Relaxed structures: R-3m LaCuO2(01-12) on C2/m Al2O3(100)

3 cells of LaCuO2(01-12) on 4 of Al2O3(100), with [01-1-1] along [010]; the film is strained by −2.4% and −4.1% in the plane and +3.7% along its normal. The learned potential PET-MAD placed the film on the substrate, for up to three pairs of terminations. DFT then relaxed up to 6 Å on each side of the interface, with the rest of the substrate held and the rest of the film rigid, and the same atoms of each slab alone.

The interface (64 Al, 18 Cu, 18 La and 132 O atoms), relaxed in r2SCAN+rVV10:
232
Lattice="5.8057 0 0 0 11.2194 0 0 0 53.76" pbc="T T F"
O 1.452 1.139 6.78
O 4.355 1.139 6.78
O 1.451 4.311 6.805
O 4.354 4.311 6.805
O 1.452 6.749 6.78
O 4.355 6.749 6.78
O 1.451 9.92 6.805
O 4.354 9.92 6.805
Al 0 5.534 7.038
Al 2.903 5.534 7.038
Al 0 11.144 7.038
Al 2.903 11.144 7.038
Al 1.452 2.719 7.618
Al 4.355 2.719 7.618
Al 1.452 8.329 7.618
Al 4.355 8.329 7.618
O 0.001 2.703 8.633
O 2.903 2.703 8.633
O 0.001 8.312 8.633
O 2.903 8.312 8.633
O 0.001 5.559 8.857
O 2.904 5.559 8.857
O 0.001 11.168 8.857
O 2.904 11.168 8.857
Al 1.452 5.522 9.824
Al 4.355 5.522 9.824
Al 1.452 11.132 9.824
Al 4.355 11.132 9.824
Al 0.001 2.798 10.515
Al 2.904 2.798 10.515
Al 0.001 8.408 10.515
Al 2.904 8.408 10.515
O 1.452 3.965 10.608
O 4.355 3.965 10.608
O 1.452 9.575 10.608
O 4.355 9.575 10.608
O 1.452 1.454 10.713
O 4.355 1.454 10.713
O 1.452 7.064 10.713
O 4.355 7.064 10.713
O 0 2.636 12.461
O 2.903 2.636 12.461
O 0 8.245 12.461
O 2.903 8.245 12.461
O 0 0.106 12.589
O 2.903 0.106 12.589
Al 1.451 1.284 12.631
Al 4.354 1.284 12.631
O 0 5.715 12.589
O 2.903 5.715 12.589
Al 1.451 6.894 12.631
Al 4.354 6.894 12.631
Al 0 4.162 13.399
Al 2.903 4.162 13.399
Al 0 9.772 13.399
Al 2.903 9.772 13.399
O 1.451 4.113 14.381
O 4.354 4.113 14.381
O 1.451 9.723 14.381
O 4.354 9.723 14.381
O 1.451 1.406 14.49
O 4.354 1.406 14.49
O 1.451 7.016 14.49
O 4.354 7.016 14.49
Al 0 1.357 15.471
Al 2.903 1.357 15.471
Al 0 6.966 15.471
Al 2.903 6.966 15.471
Al 1.451 4.235 16.239
Al 4.354 4.235 16.239
Al 1.451 9.845 16.239
Al 4.354 9.845 16.239
O 0 5.413 16.281
O 2.903 5.413 16.281
O 0 11.023 16.281
O 2.903 11.023 16.281
O 0 2.883 16.41
O 2.903 2.883 16.41
O 0 8.493 16.41
O 2.903 8.493 16.41
O 1.451 4.061 18.163
O 4.354 4.061 18.163
O 1.451 9.671 18.163
O 4.354 9.671 18.163
O 1.451 1.531 18.291
O 4.354 1.531 18.291
Al 0 2.709 18.333
Al 2.903 2.709 18.333
O 1.451 7.141 18.291
O 4.354 7.141 18.291
Al 0 8.319 18.333
Al 2.903 8.319 18.333
Al 1.451 5.587 19.101
Al 4.354 5.587 19.101
Al 1.451 11.197 19.101
Al 4.354 11.197 19.101
O 0 5.538 20.083
O 2.903 5.538 20.083
O 0 11.148 20.083
O 2.903 11.148 20.083
O 0 2.831 20.192
O 2.903 2.831 20.192
O 0 8.441 20.192
O 2.903 8.441 20.192
Al 1.451 2.782 21.173
Al 4.354 2.782 21.173
Al 1.451 8.392 21.173
Al 4.354 8.392 21.173
Al 0 0.05 21.941
Al 2.903 0.05 21.941
Al 0 5.66 21.941
Al 2.903 5.66 21.941
O 1.451 1.228 21.983
O 4.354 1.228 21.983
O 1.451 6.838 21.983
O 4.354 6.838 21.983
O 1.451 4.308 22.111
O 4.354 4.308 22.111
O 1.451 9.918 22.111
O 4.354 9.918 22.111
O 0.012 5.48 23.888
O 2.889 5.481 23.896
O 0.011 11.099 23.853
O 2.888 11.102 23.86
O 0.009 2.976 24.022
O 2.891 2.974 24.037
O 0.008 8.56 23.954
O 2.888 8.557 23.965
Al 1.449 9.743 24.011
Al 4.35 9.727 23.993
Al 1.45 4.147 24.092
Al 4.354 4.137 24.096
Al 0.033 1.407 24.788
Al 2.867 1.405 24.811
Al 0.032 7.021 24.785
Al 2.866 7.02 24.807
O 4.364 1.377 25.708
O 4.363 6.976 25.702
O 1.438 1.36 25.84
O 1.438 7.004 25.835
O 4.348 9.85 25.806
O 1.441 9.844 25.867
O 1.444 4.235 26.025
O 4.361 4.232 26.007
Al 2.917 9.825 26.808
Al 5.773 9.824 26.795
Al 0 4.214 27.031
Al 2.902 4.215 27.034
Al 4.332 1.36 27.484
Al 4.333 7.048 27.478
O 2.976 0.107 27.696
O 2.975 8.304 27.657
O 5.716 8.338 27.749
O 5.716 0.072 27.783
Al 1.499 1.282 27.813
O 2.947 2.595 27.821
O 2.947 5.824 27.841
Al 1.498 7.134 27.806
O 5.75 2.591 27.883
O 5.75 5.827 27.9
O 1.432 0.826 29.677
O 1.434 7.626 29.663
O 1.235 4.217 30.041
La 0.219 9.834 30.303
Cu 3.008 0.589 30.519
La 5.764 2.421 30.535
La 5.778 6.025 30.539
Cu 3.01 7.858 30.506
Cu 2.83 4.221 30.801
O 4.637 0.321 31.208
O 4.637 8.122 31.203
O 4.486 4.228 31.441
O 0.541 9.832 32.691
O 0.452 2.326 32.875
O 0.454 6.121 32.88
Cu 2.11 9.833 33.54
La 4.995 0.452 33.638
Cu 2.082 2.324 33.617
Cu 2.083 6.122 33.623
La 4.993 7.994 33.637
La 5.007 4.222 33.737
O 3.674 2.316 34.43
O 3.676 6.128 34.432
O 3.664 9.833 34.427
O 5.255 0.489 36.107
O 5.255 4.229 36.107
O 5.255 7.969 36.107
Cu 1.057 0.475 36.864
La 3.962 2.347 36.867
Cu 1.057 4.215 36.864
La 3.962 6.087 36.867
Cu 1.057 7.955 36.864
La 3.962 9.827 36.867
O 2.663 0.465 37.626
O 2.663 4.205 37.626
O 2.663 7.945 37.626
O 4.092 2.359 39.31
O 4.092 6.099 39.31
O 4.092 9.839 39.31
La 2.799 0.477 40.071
Cu 5.7 2.345 40.067
La 2.799 4.217 40.071
Cu 5.7 6.085 40.067
La 2.799 7.957 40.071
Cu 5.7 9.825 40.067
O 1.5 2.335 40.83
O 1.5 6.075 40.83
O 1.5 9.815 40.83
O 3.05 0.471 42.483
O 3.05 4.211 42.483
O 3.05 7.951 42.483
Cu 4.648 0.475 43.285
La 1.753 2.343 43.257
Cu 4.648 4.215 43.285
La 1.753 6.083 43.257
Cu 4.648 7.955 43.285
La 1.753 9.822 43.257
O 0.449 0.474 44.075
O 0.449 4.214 44.075
O 0.449 7.953 44.075
O 2.049 2.343 45.619
O 2.049 6.083 45.619
O 2.049 9.823 45.619
Cu 3.701 2.348 46.28
Cu 3.701 6.088 46.28
Cu 3.701 9.828 46.28
La 0.685 0.475 46.418
La 0.685 4.215 46.418
La 0.685 7.955 46.418
O 5.308 2.341 47.044
O 5.308 6.081 47.044
O 5.308 9.821 47.044

The strained slab of R-3m LaCuO2(01-12) alone (18 Cu, 18 La and 36 O atoms), relaxed in r2SCAN+rVV10:
72
Lattice="5.8057 0 0 0 11.2194 0 0 0 30.24" pbc="T T F"
O 1.341 0.481 6.501
O 1.338 4.218 6.501
O 1.341 7.955 6.502
Cu 2.954 0.48 7.247
La 0.163 2.349 7.16
Cu 2.951 4.218 7.248
La 0.163 6.088 7.16
Cu 2.954 7.957 7.248
La 0.172 9.828 7.164
O 4.594 0.477 7.935
O 4.591 4.218 7.936
O 4.594 7.961 7.936
O 0.422 2.349 9.501
O 0.422 6.088 9.501
O 0.423 9.829 9.505
La 4.913 0.479 10.322
Cu 2.025 2.35 10.283
La 4.915 4.219 10.322
Cu 2.026 6.089 10.282
La 4.915 7.958 10.322
Cu 2.026 9.83 10.286
O 3.61 2.35 11.094
O 3.61 6.089 11.094
O 3.612 9.829 11.095
O 5.173 0.485 12.761
O 5.173 4.225 12.761
O 5.173 7.965 12.761
Cu 0.976 0.472 13.519
La 3.881 2.343 13.522
Cu 0.976 4.211 13.519
La 3.881 6.083 13.522
Cu 0.976 7.951 13.519
La 3.881 9.823 13.522
O 2.581 0.461 14.281
O 2.581 4.201 14.281
O 2.581 7.941 14.281
O 4.01 2.355 15.965
O 4.01 6.095 15.965
O 4.01 9.835 15.965
La 2.718 0.473 16.725
Cu 5.618 2.341 16.722
La 2.718 4.213 16.725
Cu 5.618 6.081 16.722
La 2.718 7.953 16.725
Cu 5.618 9.821 16.722
O 1.418 2.331 17.484
O 1.418 6.071 17.484
O 1.418 9.811 17.484
O 2.969 0.467 19.137
O 2.969 4.207 19.137
O 2.969 7.947 19.137
Cu 4.567 0.471 19.94
La 1.672 2.339 19.911
Cu 4.567 4.211 19.94
La 1.672 6.079 19.911
Cu 4.567 7.951 19.94
La 1.672 9.819 19.911
O 0.367 0.47 20.73
O 0.367 4.21 20.73
O 0.367 7.949 20.73
O 1.968 2.34 22.273
O 1.968 6.079 22.273
O 1.968 9.819 22.273
Cu 3.619 2.344 22.935
Cu 3.619 6.084 22.935
Cu 3.619 9.824 22.935
La 0.604 0.471 23.073
La 0.604 4.211 23.073
La 0.604 7.951 23.073
O 5.226 2.337 23.698
O 5.226 6.077 23.698
O 5.226 9.817 23.698
